Computed properties of NbCo2Ni (R-3m)

The starting structure is a guess, made by putting other elements into another crystal's structure, and relaxing or resizing it with learned potentials.

How was it computed?
We optimised the atoms and lattice with plane-wave PBEsol, keeping the symmetry. For comparison we relaxed it with the machine-learned potential SevenNet-l3i5 and r2SCAN.

Computing times, on virtual CPUs of a shared AMD EPYC server
Method | k-points | One run
PBEsol | 8×8×8 | 75 s on 2 CPUs
r2SCAN | 8×8×8 | 67 s on 2 CPUs
SevenNet-l3i5 | n/a | under 1 s on 1 CPU
PBEsol+DMFT (w2dynamics) | 8×8×8 | not given
One run is the wall time to compute the 12-atom cell from scratch, at fixed geometry with those k-points, plus any analysis of its bands, orbitals and charges, which differs between methods. DMFT's k-points and times are for primitive cells, which can have fewer atoms, and one run covers its bands and all the iterations of its loop.

The density of states is a broadened average over interpolated bands, and can be 20% or more from the value at the Fermi level itself. The spins were started parallel, and another order may lie lower.

Where are the atoms?
data_NbCo2Ni
_symmetry_space_group_name_H-M 'R-3m'
_symmetry_Int_Tables_number 166
_cell_length_a 5.113
_cell_length_b 5.113
_cell_length_c 18.525
_cell_angle_alpha 90
_cell_angle_beta 90
_cell_angle_gamma 120
loop_
_atom_site_label
_atom_site_fract_x
_atom_site_fract_y
_atom_site_fract_z
Co1 0.1756 0.3513 0.11
Ni1 0 0.5 0
Nb1 0 0 0
Nb2 0 0 0.2158

What does the calculation predict?
Property | Method and value
Formation energy (eV/atom) | PBEsol gives −0.271, SevenNet-l3i5 gives −0.221
Spin moment per atom (μB) | PBEsol gives 0.10, r2SCAN gives 0.24
Volume per atom (Å³) | PBEsol gives 11.65, SevenNet-l3i5 gives 12.11
Bulk modulus (GPa) | PBEsol gives 245, SevenNet-l3i5 gives 208
Density of states within 0.4 eV of E_F (states/eV per atom) | PBEsol gives 0.82, r2SCAN gives 0.53
Shear modulus (GPa) | PBEsol gives 121, SevenNet-l3i5 gives 54

It has no band gap in PBEsol, and the states at the Fermi level are mainly Co d and Ni d. Dynamical mean-field theory (PBEsol+DMFT in w2dynamics; U = 7.3 eV and J = 0.88 eV on Co d; U = 3 eV and J = 0.48 eV on Nb d; U = 8.5 eV and J = 0.93 eV on Ni d) describes the paramagnet at 600 K. Such results depend on U and J. The paramagnet is a Fermi liquid. It has a mass enhancement of 1.5 and no large unscreened d moment.

What is known of its stability?
At 0 K, PBEsol finds no imaginary vibration at the zone centre.